Relaxed structures: Pnma Ca2Sn(001) on P4/nmm Ba2OTe(001)

2 cells of Ca2Sn(001) on 3 of Ba2OTe(001), with [010] along [100]; the film is strained by +0.0% and −4.4% in the plane and +1.4% along its normal. The learned potential PET-MAD placed the film on the substrate, for up to three pairs of terminations. DFT then relaxed up to 6 Å on each side of the interface, with the rest of the substrate held and the rest of the film rigid, and the same atoms of each slab alone.

The interface (24 Ba, 40 Ca, 12 O, 20 Sn and 12 Te atoms), relaxed in r2SCAN+rVV10:
108
Lattice="5.0417 0 0 0 15.1252 0 0 0 56" pbc="T T F"
Ba 0.003 2.524 6.991
Ba 0.003 7.565 6.991
Ba 0.003 12.607 6.991
Te 2.523 0.003 7.313
Te 2.523 5.045 7.313
Te 2.523 10.087 7.313
O 0.005 2.526 9.371
O 0.005 7.567 9.371
O 0.005 12.609 9.371
Ba 5.036 0 10.277
Ba 2.514 2.521 10.273
Ba 5.036 5.042 10.277
Ba 2.514 7.563 10.273
Ba 5.036 10.083 10.277
Ba 2.514 12.605 10.273
O 2.521 0 11.154
O 2.521 5.042 11.154
O 2.521 10.084 11.154
Te 0 2.521 13.239
Te 0 7.563 13.239
Te 0 12.604 13.239
Ba 2.521 0 13.593
Ba 2.521 5.042 13.593
Ba 2.521 10.084 13.593
Ba 0 2.521 16.907
Ba 0 7.563 16.907
Ba 0 12.604 16.907
Te 2.521 0 17.261
Te 2.521 5.042 17.261
Te 2.521 10.084 17.261
O 0 2.521 19.346
O 0 7.563 19.346
O 0 12.604 19.346
Ba 2.522 7.55 20.136
Ba 2.523 2.5 20.2
Ba 0.004 4.989 20.218
Ba 0.003 10.125 20.237
Ba 0.004 0.009 20.251
Ba 2.523 12.611 20.318
O 2.526 5.111 21.081
O 2.525 9.966 21.181
O 2.526 15.117 21.15
Te 0.006 2.541 22.991
Te 0.006 12.601 23.18
Ba 2.528 4.842 23.496
Ba 2.527 0.164 23.592
Ba 2.527 9.961 23.692
Te 0.007 7.219 24.227
Ca 0.01 12.262 26.349
Ca 0.01 4.568 26.44
Sn 2.531 2.777 26.97
Ca 2.532 7.461 27.084
Sn 2.532 10.672 27.142
Ca 2.532 14.744 27.564
Ca 0.011 2.026 28.744
Ca 0.011 9.746 28.743
Sn 0.011 6.58 29.045
Sn 0.011 14.012 29.169
Ca 2.532 4.544 29.763
Ca 2.532 12.054 30.047
Ca 2.532 8.265 31.006
Ca 2.532 0.754 31.125
Sn 0.011 2.735 31.851
Sn 0.011 10.298 31.851
Ca 0.012 5.926 32.214
Ca 0.012 13.489 32.214
Ca 2.532 3.41 33.587
Ca 2.532 10.973 33.587
Sn 2.533 6.609 33.95
Sn 2.533 14.171 33.95
Ca 0.011 1.059 34.733
Ca 0.011 8.622 34.733
Ca 0.015 4.837 35.897
Ca 0.015 12.4 35.897
Sn 2.534 2.825 36.682
Sn 2.534 10.387 36.682
Ca 2.533 7.196 37.044
Ca 2.533 14.758 37.044
Ca 0.013 2.149 38.421
Ca 0.013 9.711 38.421
Sn 0.013 6.515 38.781
Sn 0.013 14.077 38.781
Ca 2.534 4.5 39.568
Ca 2.534 12.063 39.568
Ca 2.531 0.72 40.729
Ca 2.531 8.282 40.729
Sn 0.011 2.735 41.514
Sn 0.011 10.298 41.514
Ca 0.012 5.926 41.877
Ca 0.012 13.489 41.877
Ca 2.532 3.41 43.25
Ca 2.532 10.973 43.25
Sn 2.533 6.609 43.613
Sn 2.533 14.171 43.613
Ca 0.014 1.038 44.439
Ca 0.014 8.601 44.439
Ca 0.014 4.816 45.541
Ca 0.014 12.379 45.541
Sn 2.531 2.835 46.383
Sn 2.531 10.398 46.383
Ca 2.532 7.264 46.701
Ca 2.532 14.826 46.701
Ca 0.009 1.986 48.166
Ca 0.009 9.549 48.166
Sn 0.01 6.414 48.324
Sn 0.01 13.976 48.324
Ca 2.533 4.809 49.019
Ca 2.533 12.371 49.019

The strained slab of Pnma Ca2Sn(001) alone (40 Ca and 20 Sn atoms), relaxed in r2SCAN+rVV10:
60
Lattice="5.0417 0 0 0 15.1252 0 0 0 35.84" pbc="T T F"
Ca 0.016 4.477 6.642
Ca 0.016 12.04 6.642
Sn 2.537 2.867 7.291
Sn 2.537 10.429 7.291
Ca 2.536 7.28 7.517
Ca 2.536 14.843 7.517
Ca 0.016 2.033 8.968
Ca 0.016 9.595 8.968
Sn 0.015 6.449 9.265
Sn 0.015 14.011 9.265
Ca 2.537 4.467 10.108
Ca 2.537 12.029 10.108
Ca 2.537 0.692 11.252
Ca 2.537 8.254 11.252
Sn 0.015 2.692 12.039
Sn 0.015 10.254 12.039
Ca 0.017 5.883 12.402
Ca 0.017 13.446 12.402
Ca 2.536 3.367 13.775
Ca 2.536 10.929 13.775
Sn 2.537 6.565 14.138
Sn 2.537 14.128 14.138
Ca 0.016 1.016 14.921
Ca 0.016 8.579 14.921
Ca 0.02 4.794 16.085
Ca 0.02 12.356 16.085
Sn 2.539 2.781 16.87
Sn 2.539 10.344 16.87
Ca 2.538 7.152 17.232
Ca 2.538 14.715 17.232
Ca 0.018 2.106 18.609
Ca 0.018 9.668 18.609
Sn 0.018 6.471 18.969
Sn 0.018 14.034 18.969
Ca 2.539 4.457 19.756
Ca 2.539 12.02 19.756
Ca 2.535 0.676 20.917
Ca 2.535 8.239 20.917
Sn 0.015 2.692 21.702
Sn 0.015 10.254 21.702
Ca 0.017 5.883 22.065
Ca 0.017 13.446 22.065
Ca 2.536 3.367 23.438
Ca 2.536 10.929 23.438
Sn 2.537 6.565 23.801
Sn 2.537 14.128 23.801
Ca 0.018 0.995 24.627
Ca 0.018 8.557 24.627
Ca 0.019 4.773 25.729
Ca 0.019 12.335 25.729
Sn 2.536 2.792 26.571
Sn 2.536 10.355 26.571
Ca 2.537 7.22 26.889
Ca 2.537 14.783 26.889
Ca 0.013 1.943 28.354
Ca 0.013 9.506 28.354
Sn 0.015 6.37 28.512
Sn 0.015 13.933 28.512
Ca 2.537 4.765 29.207
Ca 2.537 12.328 29.207
